Relaxed crystal structures

Cu3GaO6 (R-3m), relaxed in r2SCAN:
{"group": "R-3m", "cell": {"a": 5.786, "c": 13.416}, "sites": [["Cu", "9d", 0.5, 0, 0.5], ["Ga", "3b", 0, 0, 0.5], ["O", "18h", 0.1541, 0.8459, 0.1027]]}

Cu3GaO6 (C2/m), relaxed in r2SCAN:
{"group": "C2/m", "cell": {"a": 12.11, "b": 2.85, "c": 6.137, "beta": 107.51}, "sites": [["Ga", "2a", 0, 0, 0], ["Cu", "2d", 0, 0.5, 0.5], ["Cu", "4i", 0.7609, 0, 0.2555], ["O", "4i", 0.4902, 0, 0.2008], ["O", "4i", 0.1759, 0, 0.1008], ["O", "4i", 0.341, 0, 0.4313]]}

Cu3GaO6 (C2/m), relaxed in r2SCAN:
{"group": "C2/m", "cell": {"a": 5.035, "b": 8.641, "c": 4.999, "beta": 110.55}, "sites": [["Ga", "2a", 0, 0, 0], ["Cu", "2d", 0, 0.5, 0.5], ["Cu", "4h", 0, 0.1711, 0.5], ["O", "4i", 0.776, 0, 0.2677], ["O", "8j", 0.2412, 0.1553, 0.2716]]}

Cu3GaO6 (Ia-3), relaxed in r2SCAN:
{"group": "Ia-3", "cell": {"a": 9.224}, "sites": [["Ga", "8b", 0.25, 0.25, 0.25], ["Cu", "24d", 0.4613, 0, 0.25], ["O", "48e", 0.3878, 0.1598, 0.3868]]}

Cu3GaO6 (P2/m), relaxed in r2SCAN:
{"group": "P2/m", "cell": {"a": 6.006, "b": 2.895, "c": 5.923, "beta": 104.27}, "sites": [["Ga", "1a", 0, 0, 0], ["Cu", "1e", 0.5, 0.5, 0], ["Cu", "1f", 0, 0.5, 0.5], ["Cu", "1g", 0.5, 0, 0.5], ["O", "2m", 0.1284, 0, 0.3684], ["O", "2n", 0.1942, 0.5, 0.9651], ["O", "2n", 0.5552, 0.5, 0.3142]]}

Cu3GaO6 (R3), relaxed in r2SCAN:
{"group": "R3", "cell": {"a": 4.946, "c": 13.421}, "sites": [["Ga", "3a", 0, 0, 0.355], ["Cu", "3a", 0, 0, 0.1525], ["Cu", "3a", 0, 0, 0.6506], ["Cu", "3a", 0, 0, 0.8492], ["O", "9b", 0.3019, -0.0035, 0.2492], ["O", "9b", 0.6935, -0.0047, 0.7481]]}

Cu3GaO6 (Pc), relaxed in r2SCAN:
{"group": "Pc", "cell": {"a": 7.242, "b": 4.944, "c": 5.311, "beta": 95.56}, "sites": [["Ga", "2a", 0.355, 0.7505, 0.29], ["Cu", "2a", 0.1523, 0.7488, 0.696], ["Cu", "2a", 0.6555, 0.7488, 0.7008], ["Cu", "2a", 0.8513, 0.7502, 0.3068], ["O", "2a", 0.2502, 0.0522, 0.4995], ["O", "2a", 0.4031, 0.5994, 0.6535], ["O", "2a", 0.0993, 0.5944, 0.3516], ["O", "2a", 0.7514, 0.4448, 0.5045], ["O", "2a", 0.6, 0.9044, 0.3551], ["O", "2a", 0.9048, 0.9024, 0.6563]]}

Cu3GaO6 (I41/amd), relaxed in r2SCAN:
{"group": "I4_1/amd", "origin": 2, "cell": {"a": 5.836, "c": 24.454}, "sites": [["Ga", "8e", 0, 0.25, 0.2037], ["Cu", "8c", 0, 0, 0], ["Cu", "16h", 0, 0.995, 0.3321], ["O", "16h", 0, 0.9893, 0.2504], ["O", "16h", 0, 0.0307, 0.0783], ["O", "16h", 0, 0.0152, 0.4131]]}

Cu3GaO6 (Pna21), relaxed in r2SCAN:
{"group": "Pna2_1", "cell": {"a": 5.047, "b": 8.544, "c": 9.15}, "sites": [["Cu", "4a", 0.1736, 0.1638, 0.5807], ["Cu", "4a", 0.6643, 0.017, 0.8025], ["Ga", "4a", 0.1811, 0.1494, -0.0095], ["Cu", "4a", 0.8257, 0.1615, 0.3041], ["O", "4a", 0.9903, 0.3283, 0.4273], ["O", "4a", 0.5204, 0.4811, 0.4342], ["O", "4a", 0.6652, 0.9931, 0.2002], ["O", "4a", 0.1682, 0.16, 0.1954], ["O", "4a", 0.8371, 0.1687, 0.6793], ["O", "4a", 0.5253, 0.1651, 0.9398]]}

Cu3GaO6 (P21/c), relaxed in r2SCAN:
{"group": "P2_1/c", "cell": {"a": 28.993, "b": 4.939, "c": 5.306, "beta": 95.66}, "sites": [["Ga", "4e", 0.0367, 0.0017, 0.7117], ["Ga", "4e", 0.0901, -0.0023, 0.2947], ["Cu", "4e", 0.1644, -0.0017, 0.7045], ["Cu", "4e", 0.2135, 0.0006, 0.3113], ["Cu", "4e", 0.2891, -0.0002, 0.7018], ["Cu", "4e", 0.3378, 0, 0.3084], ["Cu", "4e", 0.4135, 0, 0.6985], ["Cu", "4e", 0.4621, 0.0001, 0.305], ["O", "4e", 0.0635, 0.304, 0.5035], ["O", "4e", 0.1014, 0.848, 0.6529], ["O", "4e", 0.0247, 0.8475, 0.3495], ["O", "4e", 0.1892, 0.6948, 0.5073], ["O", "4e", 0.1511, 0.1556, 0.3592], ["O", "4e", 0.2272, 0.1514, 0.6617], ["O", "4e", 0.3135, 0.305, 0.5052], ["O", "4e", 0.3514, 0.847, 0.6568], ["O", "4e", 0.2755, 0.8479, 0.3529], ["O", "4e", 0.4378, 0.6951, 0.5017], ["O", "4e", 0.3999, 0.1529, 0.35], ["O", "4e", 0.4758, 0.1529, 0.6535]]}

Cu3GaO6 (C2/m), relaxed in r2SCAN+rVV10:
{"group": "C2/m", "cell": {"a": 12.013, "b": 2.843, "c": 6.114, "beta": 107.17}, "sites": [["Ga", "2a", 0, 0, 0], ["Cu", "2d", 0, 0.5, 0.5], ["Cu", "4i", 0.7608, 0, 0.257], ["O", "4i", 0.4889, 0, 0.2003], ["O", "4i", 0.1762, 0, 0.1008], ["O", "4i", 0.3405, 0, 0.4347]]}

Cu3GaO6 (R3), relaxed in r2SCAN+rVV10:
{"group": "R3", "cell": {"a": 4.934, "c": 13.373}, "sites": [["Ga", "3a", 0, 0, 0.355], ["Cu", "3a", 0, 0, 0.1522], ["Cu", "3a", 0, 0, 0.6504], ["Cu", "3a", 0, 0, 0.8491], ["O", "9b", 0.3021, -0.0036, 0.249], ["O", "9b", 0.6932, -0.0051, 0.748]]}

Cu3GaO6 (Pnma), relaxed in r2SCAN:
{"group": "Pnma", "cell": {"a": 8.169, "b": 8.345, "c": 6.114}, "sites": [["Cu", "4a", 0, 0, 0], ["Cu", "8d", 0.1497, 0.0896, 0.4264], ["Ga", "4c", 0.335, 0.25, 0.8639], ["O", "4c", 0.0017, 0.25, 0.3701], ["O", "4c", 0.2696, 0.25, 0.5543], ["O", "8d", 0.0263, 0.5616, 0.284], ["O", "8d", 0.2121, 0.0753, 0.998]]}
